Relaxed surfaces of Mn5GeB2 (I4/mcm)

Miller indices refer to the conventional cell with roughly a = 5.6 Å, c = 10.5 Å. A slab's termination, or an adsorbate's site, needn't be the most stable one. Unless it was free, the lattice is the bulk crystal's, which may come from another functional.

A (001) slab with N2 added as an adsorbate (B8Ge4Mn20N2, net moment 43.3 μB), relaxed in r2SCAN with the first 21 atoms held:
34
Lattice="5.6445 0 0 0 5.6445 0 0 0 25.0411" pbc="T T F"
Ge 0 0 5.791
Mn 1.843 1.015 7.144
Mn 4.63 1.843 7.144
Mn 1.015 3.802 7.144
Mn 3.802 4.63 7.144
Mn 0 0 8.555
B 3.484 0.662 8.577
B 0.662 2.16 8.577
Mn 2.822 2.822 8.584
B 4.983 3.484 8.577
B 2.16 4.983 8.577
Mn 1.856 0.956 9.996
Mn 4.689 1.856 9.996
Mn 0.956 3.789 9.996
Mn 3.789 4.689 9.996
Ge 0 0 11.278
Ge 2.822 2.822 11.263
Mn 3.778 0.966 12.546
Mn 0.966 1.867 12.546
Mn 4.678 3.778 12.546
Mn 1.867 4.678 12.546
Mn 0 5.643 13.849
B 2.178 0.663 14
B 4.974 2.189 14.027
Mn 2.821 2.823 14.027
B 0.671 3.455 14.029
B 3.465 4.983 14
Mn 3.844 0.987 15.469
Mn 0.942 1.676 15.524
Mn 4.697 3.964 15.524
Mn 1.8 4.66 15.473
N 5.095 0.277 16.683
Ge 2.819 2.82 16.713
N 0.546 5.366 16.689
